Relaxed structures from a DFT study of Si on Zr's site paired with one Zr vacancy in ZrSi2 (Cmcm)

They can include metastable forms and reference structures, such as a clean host or a free molecule. Learned potentials proposed many of the starting structures, and made any amorphous part.

A periodic cell (Si65Zr30), relaxed in r2SCAN:
95
Lattice="-7.3756 0 7.3328 -7.3756 0 -7.3328 0 -14.8658 -7.3328" pbc="T T T"
Zr -7.359 -13.306 -13.729
Si -9.21 -14.122 -11.905
Si -7.365 -11.144 -11.921
Si -5.431 -14.063 -11.832
Zr -11.062 -13.292 -10.074
Zr -7.392 -13.302 -10.069
Si -9.211 -11.153 -10.085
Si -5.569 -11.15 -10.103
Si -7.364 -8.178 -10.091
Si -5.435 -14.017 -8.299
Si -1.95 -14.036 -8.306
Si -7.365 -11.15 -8.271
Si -3.683 -11.22 -8.259
Si -11.058 -11.124 -8.271
Zr -9.219 -8.994 -8.293
Zr -5.518 -9.016 -8.265
Si -12.904 -14.096 -8.234
Si -9.224 -14.102 -8.23
Si -7.359 -6.733 -8.211
Zr -7.398 -13.277 -6.387
Zr -3.686 -13.297 -6.387
Zr -11.049 -13.227 -6.374
Si -5.515 -11.153 -6.419
Si -1.837 -11.168 -6.413
Si -12.926 -11.131 -6.428
Si -9.17 -11.058 -6.429
Si -10.952 -8.277 -6.37
Si -7.5 -8.34 -6.357
Si -3.702 -8.192 -6.415
Zr -9.218 -5.873 -6.425
Zr -5.525 -5.872 -6.406
Si -7.369 -3.728 -6.408
Si -10.908 -10.784 -4.766
Si -5.546 -14.104 -4.568
Si -7.372 -11.09 -4.594
Si -3.693 -11.137 -4.588
Zr -12.919 -8.968 -4.6
Zr -5.533 -8.997 -4.583
Zr -1.844 -8.999 -4.586
Si -7.414 -6.773 -4.589
Si -11.037 -6.736 -4.588
Si -3.684 -6.648 -4.588
Si -9.222 -3.715 -4.588
Si -5.543 -3.716 -4.58
Zr -7.385 -1.578 -4.572
Si -9.297 -14.102 -4.507
Si -10.954 -12.608 -3.262
Si -9.145 -10.933 -2.873
Si -5.526 -11.145 -2.751
Si -10.941 -8.311 -2.832
Si -7.508 -8.319 -2.815
Si -3.702 -8.171 -2.76
Zr -12.914 -5.865 -2.761
Zr -5.53 -5.867 -2.764
Si -11.069 -3.725 -2.755
Si -7.378 -3.732 -2.755
Zr -7.373 -13.271 -2.743
Zr -9.224 -5.873 -2.75
Zr -1.844 -5.87 -2.735
Si -3.69 -3.735 -2.739
Si -9.226 -0.775 -2.738
Si -5.508 -0.729 -2.733
Si -11.078 -6.727 -0.956
Si -7.372 -6.724 -0.96
Si -7.367 -11.15 -0.898
Zr -9.232 -9.027 -0.895
Zr -5.537 -8.981 -0.923
Si -3.705 -6.703 -0.89
Si -12.905 -3.723 -0.91
Si -9.22 -3.719 -0.925
Si -5.538 -3.718 -0.921
Si -1.837 -3.72 -0.906
Zr -11.065 -1.571 -0.904
Zr -7.386 -1.573 -0.922
Zr -3.687 -1.576 -0.899
Si -7.38 -8.178 0.913
Zr -9.224 -5.87 0.897
Zr -5.545 -5.862 0.922
Si -11.067 -3.733 0.92
Si -7.378 -3.725 0.909
Si -3.692 -3.726 0.915
Si -12.904 -0.724 0.95
Si -9.214 -0.743 0.941
Si -5.548 -0.708 0.891
Si -1.825 -0.72 0.888
Si -7.385 -6.64 2.744
Si -5.529 -3.71 2.744
Zr -11.059 -1.596 2.743
Zr -3.688 -1.563 2.738
Si -9.21 -3.722 2.753
Zr -7.36 -1.583 2.758
Si -7.368 -3.734 4.593
Si -9.228 -0.757 4.608
Si -5.53 -0.765 4.593
Zr -7.355 -1.58 6.419

A periodic cell (Si65Zr30), relaxed in r2SCAN:
95
Lattice="-7.3756 0 7.3328 -7.3756 0 -7.3328 0 -14.8658 -7.3328" pbc="T T T"
Zr -7.393 -13.317 -13.772
Si -9.354 -13.999 -12.006
Si -5.439 -14.06 -11.87
Si -7.367 -11.163 -11.915
Zr -11.063 -13.286 -10.061
Zr -7.399 -13.318 -10.111
Si -9.213 -11.154 -10.075
Si -5.596 -11.133 -10.074
Si -7.375 -8.214 -10.086
Si -3.686 -12.695 -9.582
Si -12.924 -14.138 -8.261
Si -9.202 -14.138 -8.261
Si -5.328 -14.055 -8.305
Si -2.046 -14.056 -8.305
Si -7.389 -11.155 -8.241
Si -11.063 -11.134 -8.24
Zr -9.221 -9.001 -8.249
Zr -5.544 -8.993 -8.228
Si -7.377 -6.672 -8.249
Si -3.688 -11.03 -7.967
Zr -11.063 -13.296 -6.45
Zr -7.357 -13.317 -6.439
Si -12.922 -11.167 -6.425
Si -9.204 -11.168 -6.425
Si -5.538 -11.201 -6.383
Si -1.838 -11.201 -6.383
Si -11.063 -8.215 -6.411
Si -7.387 -8.214 -6.408
Si -3.688 -8.195 -6.409
Zr -9.222 -5.872 -6.419
Zr -5.535 -5.865 -6.419
Si -7.38 -3.723 -6.424
Si -5.396 -14 -4.673
Si -7.384 -11.163 -4.582
Si -3.688 -11.218 -4.615
Zr -12.897 -9.035 -4.572
Zr -9.23 -9.034 -4.572
Zr -5.53 -9.023 -4.586
Zr -1.845 -9.024 -4.586
Si -11.063 -6.679 -4.578
Si -7.379 -6.674 -4.583
Si -3.688 -6.665 -4.582
Si -9.216 -3.711 -4.599
Si -5.539 -3.709 -4.581
Zr -7.383 -1.584 -4.599
Si -9.312 -14.06 -4.537
Si -11.062 -11.269 -4.509
Zr -7.351 -13.318 -2.778
Si -7.376 -8.214 -2.753
Si -3.688 -8.213 -2.755
Zr -12.905 -5.866 -2.754
Zr -9.222 -5.867 -2.754
Zr -5.533 -5.871 -2.754
Zr -1.843 -5.871 -2.754
Si -11.063 -3.715 -2.764
Si -7.38 -3.724 -2.759
Si -3.688 -3.732 -2.755
Si -9.214 -0.719 -2.804
Si -5.53 -0.731 -2.752
Si -5.538 -11.154 -2.742
Si -9.153 -11.133 -2.742
Si -11.063 -8.217 -2.736
Si -7.361 -11.155 -0.908
Zr -9.207 -8.993 -0.895
Zr -5.53 -9.001 -0.916
Si -11.063 -6.663 -0.917
Si -7.375 -6.673 -0.917
Si -3.688 -6.679 -0.92
Si -12.905 -3.707 -0.923
Si -9.222 -3.707 -0.924
Si -5.549 -3.717 -0.923
Si -1.826 -3.717 -0.923
Zr -11.063 -1.561 -0.93
Zr -7.393 -1.586 -0.926
Zr -3.687 -1.61 -0.926
Si -7.364 -8.214 0.925
Zr -9.216 -5.865 0.913
Zr -5.529 -5.872 0.913
Si -11.063 -3.718 0.916
Si -7.371 -3.723 0.908
Si -3.688 -3.73 0.904
Si -12.917 -0.74 0.935
Si -9.209 -0.74 0.935
Si -5.491 -0.663 0.88
Si -1.883 -0.664 0.881
Si -7.373 -6.674 2.75
Si -5.534 -3.71 2.734
Zr -11.063 -1.578 2.743
Zr -7.366 -1.584 2.734
Zr -3.687 -1.567 2.733
Si -9.211 -3.709 2.752
Si -5.536 -0.72 4.529
Si -7.37 -3.723 4.574
Si -9.22 -0.731 4.581
Zr -7.357 -1.586 6.407

A periodic cell (Si65Zr30), relaxed in r2SCAN:
95
Lattice="-7.3756 0 7.3328 -7.3756 0 -7.3328 0 -14.8658 -7.3328" pbc="T T T"
Zr -7.382 -13.26 -13.75
Si -5.574 -14.19 -11.919
Si -9.224 -14.124 -11.935
Si -7.372 -11.136 -11.903
Zr -11.068 -13.3 -10.076
Zr -7.373 -13.298 -10.082
Si -9.222 -11.159 -10.075
Si -5.598 -11.077 -10.094
Si -7.366 -8.163 -10.076
Si -2.642 -13.387 -8.952
Si -5.454 -14.108 -8.299
Si -11.067 -11.14 -8.261
Zr -5.518 -9.008 -8.256
Si -7.375 -6.635 -8.252
Si -12.951 -14.121 -8.244
Si -9.223 -14.117 -8.243
Si -7.362 -11.155 -8.249
Si -3.559 -10.992 -8.18
Zr -9.215 -9.003 -8.25
Si -3.551 -8.338 -6.493
Zr -11.083 -13.283 -6.38
Zr -7.376 -13.307 -6.416
Zr -3.681 -13.255 -6.423
Si -9.192 -11.158 -6.436
Si -5.537 -11.158 -6.408
Si -12.929 -11.132 -6.436
Si -1.82 -11.058 -6.421
Si -11.069 -8.154 -6.429
Si -7.356 -8.177 -6.428
Zr -9.216 -5.869 -6.404
Zr -5.54 -5.864 -6.426
Si -7.381 -3.726 -6.414
Si -11.055 -10.967 -4.768
Si -9.261 -14.125 -4.557
Si -5.54 -14.09 -4.585
Si -7.364 -11.152 -4.592
Si -3.684 -11.136 -4.564
Zr -12.922 -8.953 -4.6
Zr -9.209 -8.993 -4.614
Zr -5.53 -8.991 -4.584
Si -11.076 -6.686 -4.56
Si -3.703 -6.728 -4.627
Si -9.227 -3.715 -4.587
Si -5.543 -3.719 -4.585
Zr -7.414 -1.574 -4.598
Zr -1.841 -8.998 -4.541
Si -7.361 -6.727 -4.543
Si -11.413 -12.817 -3.414
Zr -9.221 -5.868 -2.759
Zr -1.845 -5.874 -2.771
Si -11.069 -3.722 -2.758
Si -7.381 -3.732 -2.752
Si -3.685 -3.737 -2.758
Si -9.227 -0.761 -2.752
Zr -7.384 -13.265 -2.739
Si -5.525 -11.147 -2.747
Si -10.954 -8.257 -2.707
Si -7.505 -8.333 -2.678
Si -3.7 -8.172 -2.744
Zr -12.915 -5.857 -2.747
Zr -5.526 -5.863 -2.746
Si -5.541 -0.827 -2.738
Si -9.18 -11.025 -2.633
Si -7.389 -11.08 -0.909
Zr -5.529 -8.992 -0.917
Si -7.412 -6.764 -0.924
Si -11.036 -6.745 -0.91
Si -3.685 -6.628 -0.923
Si -12.912 -3.711 -0.919
Si -9.223 -3.721 -0.917
Si -5.536 -3.711 -0.925
Si -1.843 -3.72 -0.924
Zr -11.061 -1.573 -0.923
Zr -7.399 -1.587 -0.92
Zr -3.708 -1.587 -0.915
Si -7.512 -8.323 0.844
Si -1.839 -0.537 0.758
Zr -9.223 -5.877 0.918
Zr -5.529 -5.859 0.901
Si -11.068 -3.73 0.917
Si -7.375 -3.728 0.912
Si -3.684 -3.723 0.912
Si -12.901 -0.815 0.909
Si -9.219 -0.761 0.926
Si -5.549 -0.741 0.904
Si -7.368 -6.713 2.704
Si -9.213 -3.724 2.741
Si -5.531 -3.709 2.74
Zr -11.052 -1.599 2.746
Zr -3.672 -1.554 2.716
Zr -7.379 -1.571 2.764
Si -7.379 -3.729 4.572
Si -5.525 -0.77 4.569
Si -9.227 -0.617 4.688
Zr -7.358 -1.587 6.406

A periodic cell (Si65Zr30), relaxed in r2SCAN:
95
Lattice="-7.3756 0 7.3328 -7.3756 0 -7.3328 0 -14.8658 -7.3328" pbc="T T T"
Zr -7.376 -13.313 -13.725
Si -5.474 -14.199 -11.855
Si -9.224 -14.105 -11.907
Si -7.385 -11.149 -11.916
Zr -11.063 -13.3 -10.053
Zr -7.409 -13.303 -10.077
Si -9.216 -11.157 -10.072
Si -5.542 -11.188 -10.109
Si -7.376 -8.193 -10.078
Si -5.435 -14.121 -8.353
Si -1.94 -14.121 -8.353
Si -7.374 -11.169 -8.25
Si -3.687 -11.221 -8.259
Zr -5.516 -9.037 -8.26
Si -12.916 -14.177 -8.197
Si -9.21 -14.177 -8.197
Si -11.063 -11.146 -8.243
Zr -9.217 -9 -8.247
Si -7.367 -6.652 -8.247
Zr -11.063 -13.286 -6.392
Zr -7.374 -13.313 -6.392
Zr -3.687 -13.308 -6.415
Si -12.94 -11.153 -6.435
Si -9.186 -11.153 -6.435
Si -5.534 -11.171 -6.414
Si -1.841 -11.171 -6.414
Si -11.063 -8.181 -6.424
Si -7.356 -8.195 -6.422
Si -3.687 -8.205 -6.418
Zr -9.213 -5.867 -6.412
Zr -5.519 -5.833 -6.403
Si -7.381 -3.716 -6.412
Si -11.063 -11.014 -4.73
Si -5.526 -14.105 -4.574
Si -7.365 -11.149 -4.583
Si -3.687 -11.149 -4.583
Zr -12.92 -8.99 -4.591
Zr -9.205 -8.99 -4.59
Zr -5.527 -9.002 -4.579
Zr -1.847 -9.002 -4.579
Si -11.063 -6.659 -4.582
Si -7.364 -6.654 -4.582
Si -3.687 -6.657 -4.582
Si -9.21 -3.714 -4.584
Si -5.492 -3.634 -4.572
Zr -7.386 -1.579 -4.57
Si -9.277 -14.199 -4.522
Si -11.063 -12.906 -3.311
Si -9.209 -11.188 -2.776
Si -11.063 -8.196 -2.751
Zr -5.524 -5.836 -2.753
Zr -1.85 -5.836 -2.752
Si -3.687 -3.641 -2.791
Si -5.392 -0.908 -2.792
Zr -7.341 -13.303 -2.744
Si -5.534 -11.157 -2.739
Si -7.374 -8.193 -2.745
Si -3.687 -8.183 -2.744
Zr -12.905 -5.865 -2.749
Zr -9.221 -5.865 -2.749
Si -11.063 -3.729 -2.748
Si -7.386 -3.726 -2.742
Si -9.217 -0.759 -2.745
Si -7.376 -11.169 -0.917
Zr -9.234 -9.037 -0.928
Zr -5.534 -9 -0.914
Si -11.063 -6.657 -0.91
Si -7.384 -6.652 -0.914
Si -3.687 -6.637 -0.919
Si -12.907 -3.709 -0.917
Si -9.219 -3.709 -0.917
Si -5.541 -3.711 -0.904
Si -1.833 -3.711 -0.904
Zr -11.063 -1.579 -0.931
Zr -7.388 -1.567 -0.915
Zr -3.687 -1.592 -0.867
Si -7.394 -8.195 0.911
Zr -5.537 -5.867 0.92
Zr -9.231 -5.833 0.93
Si -7.37 -3.716 0.92
Si -3.687 -3.733 0.913
Si -5.554 -0.709 0.898
Si -1.82 -0.709 0.898
Si -11.063 -3.64 0.97
Si -12.778 -0.869 1.009
Si -9.348 -0.869 1.009
Si -5.54 -3.714 2.749
Zr -3.687 -1.574 2.743
Si -7.386 -6.654 2.751
Si -9.258 -3.634 2.761
Zr -7.364 -1.579 2.763
Si -9.358 -0.908 4.541
Si -7.364 -3.726 4.59
Si -5.533 -0.759 4.588
Zr -7.362 -1.567 6.418

A periodic cell (Si65Zr30), relaxed in r2SCAN:
95
Lattice="-7.3756 0 7.3328 -7.3756 0 -7.3328 0 -14.8658 -7.3328" pbc="T T T"
Zr -7.362 -13.317 -13.725
Si -9.207 -14.178 -11.951
Si -7.378 -11.157 -11.922
Si -5.57 -14.354 -11.835
Zr -11.067 -13.31 -10.093
Zr -7.362 -13.298 -10.071
Si -9.22 -11.169 -10.082
Si -5.615 -11.06 -10.078
Si -7.383 -8.176 -10.083
Si -2.737 -13.471 -8.968
Si -5.375 -14.264 -8.341
Si -11.061 -11.161 -8.258
Si -7.38 -6.647 -8.251
Si -12.944 -14.129 -8.243
Si -9.225 -14.1 -8.243
Si -7.374 -11.159 -8.242
Si -3.671 -11.13 -8.191
Zr -9.219 -9.015 -8.247
Zr -5.528 -9.003 -8.245
Zr -11.091 -13.31 -6.354
Zr -7.365 -13.326 -6.442
Zr -3.689 -13.296 -6.403
Si -12.934 -11.161 -6.42
Si -9.198 -11.18 -6.423
Si -5.543 -11.17 -6.411
Si -1.829 -11.167 -6.397
Si -11.061 -8.174 -6.419
Si -7.378 -8.191 -6.417
Si -3.685 -8.201 -6.41
Zr -5.534 -5.869 -6.421
Zr -9.229 -5.84 -6.433
Si -7.381 -3.713 -6.424
Si -11.058 -11.013 -4.717
Si -5.546 -14.163 -4.618
Si -7.364 -11.181 -4.587
Si -3.686 -11.156 -4.58
Zr -12.921 -8.973 -4.596
Zr -9.211 -9.01 -4.583
Zr -5.532 -9.01 -4.581
Zr -1.842 -9.005 -4.577
Si -7.378 -6.653 -4.584
Si -3.689 -6.653 -4.582
Si -11.064 -6.629 -4.593
Si -9.226 -3.709 -4.593
Si -5.542 -3.726 -4.605
Zr -7.394 -1.585 -4.574
Si -9.25 -14.181 -4.533
Si -11.55 -12.865 -3.366
Zr -7.37 -13.309 -2.755
Si -5.535 -11.172 -2.757
Si -11.062 -8.177 -2.76
Si -3.69 -8.196 -2.751
Zr -12.908 -5.859 -2.755
Zr -9.225 -5.871 -2.753
Si -11.066 -3.723 -2.769
Si -7.405 -3.74 -2.758
Si -9.198 -11.201 -2.71
Si -7.374 -8.201 -2.749
Zr -1.849 -5.851 -2.748
Zr -5.529 -5.836 -2.748
Si -3.69 -3.65 -2.701
Si -9.207 -0.75 -2.74
Si -5.321 -1.145 -2.604
Si -7.377 -11.171 -0.912
Zr -9.222 -9.026 -0.918
Zr -5.531 -9.012 -0.916
Si -11.065 -6.667 -0.916
Si -7.372 -6.655 -0.923
Si -3.691 -6.65 -0.925
Si -12.921 -3.717 -0.92
Si -9.214 -3.722 -0.92
Si -5.507 -3.646 -0.94
Si -1.886 -3.647 -0.931
Zr -11.055 -1.583 -0.923
Zr -7.392 -1.595 -0.924
Si -1.925 -0.619 0.716
Si -3.694 -3.624 0.847
Si -5.423 -0.848 0.849
Si -7.381 -8.187 0.91
Zr -9.22 -5.868 0.911
Zr -5.528 -5.829 0.901
Si -11.065 -3.739 0.919
Si -7.391 -3.716 0.919
Si -12.898 -0.816 0.905
Si -9.2 -0.746 0.913
Si -7.378 -6.64 2.742
Si -9.201 -3.718 2.745
Si -5.529 -3.702 2.748
Zr -11.033 -1.618 2.718
Zr -3.657 -1.56 2.734
Zr -7.373 -1.559 2.758
Si -7.38 -3.718 4.58
Si -5.519 -0.773 4.572
Si -9.34 -0.714 4.741
Zr -7.355 -1.586 6.403

A periodic cell (Si65Zr30), relaxed in r2SCAN:
95
Lattice="-7.3756 0 7.3328 -7.3756 0 -7.3328 0 -14.8658 -7.3328" pbc="T T T"
Zr -7.386 -13.259 -13.757
Si -9.21 -14.093 -11.926
Si -5.496 -14.055 -11.905
Si -7.324 -11.05 -11.918
Si -5.552 -10.922 -10.23
Si -7.228 -8.278 -10.166
Zr -11.063 -13.277 -10.107
Zr -7.393 -13.236 -10.119
Si -9.215 -11.121 -10.116
Si -3.687 -12.942 -9.1
Si -12.922 -14.071 -8.273
Si -9.205 -14.071 -8.273
Si -5.574 -14.099 -8.289
Si -1.801 -14.099 -8.289
Si -11.064 -11.123 -8.301
Si -7.362 -11.11 -8.272
Zr -9.236 -8.959 -8.283
Si -7.384 -6.736 -8.278
Zr -5.547 -8.938 -8.208
Si -3.689 -10.915 -8.009
Si -11.064 -7.926 -6.555
Si -12.998 -11.151 -6.507
Si -9.128 -11.152 -6.509
Zr -9.208 -5.816 -6.454
Zr -11.063 -13.251 -6.444
Zr -7.364 -13.26 -6.424
Zr -3.688 -13.258 -6.398
Si -5.544 -11.104 -6.398
Si -1.832 -11.104 -6.398
Si -7.505 -8.257 -6.372
Si -3.688 -8.12 -6.408
Zr -5.545 -5.846 -6.442
Si -7.37 -3.699 -6.449
Zr -11.061 -9.98 -5.028
Si -9.255 -14.054 -4.572
Si -5.542 -14.093 -4.594
Si -3.688 -11.103 -4.562
Si -7.429 -11.049 -4.585
Zr -5.54 -8.96 -4.592
Zr -1.836 -8.96 -4.592
Si -11.064 -6.764 -4.576
Si -7.427 -6.724 -4.606
Si -3.688 -6.583 -4.606
Si -9.223 -3.691 -4.609
Si -5.544 -3.69 -4.618
Zr -7.393 -1.556 -4.61
Si -11.065 -12.321 -3.907
Si -9.199 -10.927 -2.895
Zr -7.358 -13.236 -2.786
Si -5.537 -11.121 -2.783
Si -11.065 -8.303 -2.813
Si -7.523 -8.278 -2.833
Si -3.688 -8.109 -2.774
Zr -12.907 -5.85 -2.765
Zr -9.22 -5.85 -2.765
Zr -5.56 -5.832 -2.802
Zr -1.815 -5.832 -2.802
Si -11.063 -3.711 -2.78
Si -7.387 -3.708 -2.784
Si -3.688 -3.713 -2.784
Si -9.218 -0.747 -2.766
Si -5.521 -0.74 -2.8
Zr -5.516 -8.959 -0.951
Si -11.063 -6.676 -0.967
Si -3.688 -6.483 -1.005
Zr -7.381 -1.559 -0.952
Si -7.389 -11.11 -0.939
Zr -9.205 -8.938 -0.876
Si -7.368 -6.736 -0.945
Si -12.904 -3.703 -0.946
Si -9.223 -3.703 -0.946
Si -5.544 -3.692 -0.948
Si -1.832 -3.693 -0.948
Zr -3.688 -1.586 -0.941
Zr -11.063 -1.548 -0.934
Zr -9.207 -5.846 0.891
Zr -5.544 -5.816 0.879
Si -11.063 -3.712 0.886
Si -7.382 -3.699 0.883
Si -3.688 -3.697 0.885
Si -5.519 -0.753 0.886
Si -1.856 -0.753 0.886
Si -12.913 -0.72 0.904
Si -9.214 -0.72 0.904
Si -7.247 -8.258 0.961
Si -7.324 -6.725 2.727
Si -9.207 -3.69 2.714
Si -5.529 -3.691 2.724
Zr -11.063 -1.571 2.7
Zr -7.358 -1.556 2.723
Zr -3.688 -1.551 2.733
Si -7.365 -3.708 4.549
Si -9.23 -0.739 4.533
Si -5.533 -0.747 4.567
Zr -7.37 -1.559 6.381

A periodic cell (Si65Zr30), relaxed in r2SCAN:
95
Lattice="-7.3756 0 7.3328 -7.3756 0 -7.3328 0 -14.8658 -7.3328" pbc="T T T"
Zr -7.377 -13.298 -13.764
Si -9.207 -14.105 -11.934
Si -5.381 -13.957 -11.888
Si -7.375 -11.139 -11.937
Zr -11.053 -13.29 -10.089
Zr -7.375 -13.286 -10.109
Si -9.2 -11.15 -10.096
Si -5.482 -11.231 -10.108
Si -7.354 -8.211 -10.097
Si -5.392 -13.996 -8.356
Si -1.962 -13.995 -8.355
Si -3.677 -11.225 -8.317
Si -11.053 -11.131 -8.26
Si -7.37 -11.149 -8.267
Zr -9.203 -8.997 -8.267
Zr -5.509 -9.031 -8.276
Si -7.346 -6.67 -8.258
Si -12.919 -14.155 -8.245
Si -9.186 -14.155 -8.245
Zr -11.053 -13.273 -6.479
Zr -7.352 -13.298 -6.431
Zr -3.677 -13.286 -6.415
Si -12.907 -11.153 -6.442
Si -9.199 -11.153 -6.442
Si -5.521 -11.155 -6.429
Si -1.833 -11.155 -6.429
Si -11.053 -8.227 -6.428
Si -7.356 -8.213 -6.432
Si -3.677 -8.207 -6.437
Zr -9.207 -5.864 -6.433
Zr -5.506 -5.828 -6.419
Si -7.364 -3.695 -6.429
Si -5.523 -14.105 -4.601
Si -9.349 -13.955 -4.554
Si -11.053 -11.223 -4.555
Si -7.354 -11.139 -4.604
Si -3.677 -11.136 -4.598
Zr -12.89 -9.028 -4.594
Zr -9.216 -9.029 -4.594
Zr -5.519 -8.999 -4.598
Zr -1.835 -8.999 -4.598
Si -11.053 -6.682 -4.602
Si -7.366 -6.671 -4.602
Si -3.677 -6.669 -4.595
Si -9.205 -3.707 -4.608
Si -5.53 -3.676 -4.571
Zr -7.398 -1.562 -4.602
Si -3.675 -1.958 -4.038
Zr -7.354 -13.285 -2.776
Si -9.247 -11.231 -2.775
Si -5.53 -11.15 -2.763
Si -11.053 -8.208 -2.764
Si -7.376 -8.211 -2.765
Si -3.677 -8.206 -2.764
Zr -12.893 -5.862 -2.767
Zr -9.213 -5.862 -2.767
Zr -5.535 -5.874 -2.756
Zr -1.82 -5.875 -2.756
Si -11.053 -3.716 -2.763
Si -7.375 -3.716 -2.763
Si -9.213 -0.759 -2.772
Si -5.462 -0.666 -2.825
Si -3.677 -3.85 -2.617
Zr -7.365 -1.551 -0.954
Zr -3.677 -1.578 -0.954
Si -7.359 -11.149 -0.934
Zr -9.221 -9.031 -0.944
Zr -5.527 -8.997 -0.934
Si -11.053 -6.66 -0.929
Si -7.384 -6.67 -0.925
Si -3.677 -6.683 -0.923
Si -12.899 -3.693 -0.932
Si -9.206 -3.693 -0.932
Si -5.553 -3.712 -0.912
Si -1.8 -3.712 -0.912
Zr -11.053 -1.556 -0.931
Si -7.374 -8.213 0.9
Zr -5.524 -5.864 0.9
Zr -9.224 -5.828 0.914
Si -7.366 -3.695 0.904
Si -3.677 -3.719 0.897
Si -11.053 -3.645 0.912
Si -5.53 -0.688 0.851
Si -1.824 -0.688 0.851
Si -12.8 -0.744 1.007
Si -9.306 -0.743 1.008
Si -7.364 -6.671 2.731
Si -5.524 -3.707 2.725
Zr -7.332 -1.562 2.731
Zr -3.677 -1.564 2.707
Si -9.199 -3.677 2.762
Si -9.267 -0.665 4.508
Si -7.355 -3.716 4.569
Si -5.516 -0.76 4.561
Zr -7.364 -1.551 6.378

A periodic cell (Si65Zr30), relaxed in r2SCAN:
95
Lattice="-7.3756 0 7.3328 -7.3756 0 -7.3328 0 -14.8658 -7.3328" pbc="T T T"
Zr -7.347 -13.273 -13.721
Si -5.55 -14.207 -11.922
Si -9.211 -14.082 -11.922
Si -7.354 -11.087 -11.905
Zr -11.048 -13.277 -10.084
Zr -7.359 -13.276 -10.092
Si -9.224 -11.135 -10.084
Si -5.702 -10.973 -10.114
Si -7.381 -8.112 -10.089
Si -5.439 -14.054 -8.301
Si -11.04 -11.108 -8.269
Si -7.35 -11.127 -8.272
Zr -9.214 -8.979 -8.282
Si -1.771 -14.254 -8.221
Si -12.886 -14.079 -8.236
Si -9.211 -14.075 -8.247
Zr -5.564 -8.94 -8.242
Si -7.376 -6.668 -8.217
Si -3.502 -10.73 -8.05
Zr -3.628 -13.223 -6.468
Si -3.596 -8.261 -6.477
Zr -7.361 -13.287 -6.44
Zr -11.059 -13.214 -6.379
Si -12.906 -11.072 -6.414
Si -9.172 -11.057 -6.404
Si -5.524 -11.125 -6.431
Si -1.799 -11.015 -6.412
Si -10.984 -8.246 -6.376
Si -7.5 -8.248 -6.351
Zr -9.23 -5.841 -6.429
Zr -5.515 -5.827 -6.442
Si -7.362 -3.708 -6.414
Si -10.878 -10.683 -4.769
Si -7.271 -11.196 -4.66
Si -5.513 -14.055 -4.606
Si -3.657 -11.117 -4.576
Zr -5.536 -8.972 -4.587
Zr -12.967 -8.882 -4.635
Si -11.04 -6.74 -4.576
Si -3.707 -6.682 -4.618
Si -7.378 -6.624 -4.638
Si -9.219 -3.697 -4.582
Si -5.524 -3.697 -4.592
Zr -7.372 -1.577 -4.566
Si -9.271 -14.042 -4.525
Zr -1.841 -8.962 -4.549
Si -11.543 -12.6 -3.631
Si -5.495 -11.142 -2.754
Zr -8.839 -10.108 -2.779
Si -10.911 -8.315 -2.773
Si -3.707 -8.145 -2.753
Si -7.356 -7.976 -2.756
Zr -12.902 -5.851 -2.755
Zr -9.221 -5.838 -2.758
Zr -5.516 -5.819 -2.755
Zr -1.853 -5.846 -2.753
Si -11.068 -3.711 -2.754
Si -3.673 -3.709 -2.752
Si -9.208 -0.736 -2.751
Zr -7.36 -13.278 -2.727
Si -7.372 -3.71 -2.746
Si -5.502 -0.773 -2.717
Si -10.017 -12.446 -2.004
Zr -5.554 -8.959 -0.94
Si -11.04 -6.759 -0.944
Si -3.706 -6.675 -0.896
Si -7.382 -6.611 -0.877
Si -12.891 -3.699 -0.929
Si -9.216 -3.695 -0.924
Si -5.525 -3.687 -0.915
Si -1.83 -3.708 -0.916
Zr -7.379 -1.557 -0.915
Zr -3.664 -1.567 -0.903
Zr -11.042 -1.548 -0.927
Si -7.282 -11.17 -0.833
Si -7.517 -8.23 0.833
Zr -9.237 -5.841 0.915
Zr -5.517 -5.82 0.925
Si -11.061 -3.703 0.905
Si -7.369 -3.703 0.906
Si -3.684 -3.703 0.918
Si -12.882 -0.796 0.894
Si -9.204 -0.708 0.936
Si -5.517 -0.708 0.894
Si -1.827 -0.819 0.956
Si -7.383 -6.65 2.703
Si -9.203 -3.705 2.736
Si -5.523 -3.696 2.749
Zr -11.052 -1.579 2.731
Zr -7.345 -1.566 2.74
Zr -3.688 -1.55 2.754
Si -9.21 -0.802 4.541
Si -7.354 -3.72 4.571
Si -5.523 -0.723 4.576
Zr -7.35 -1.573 6.399
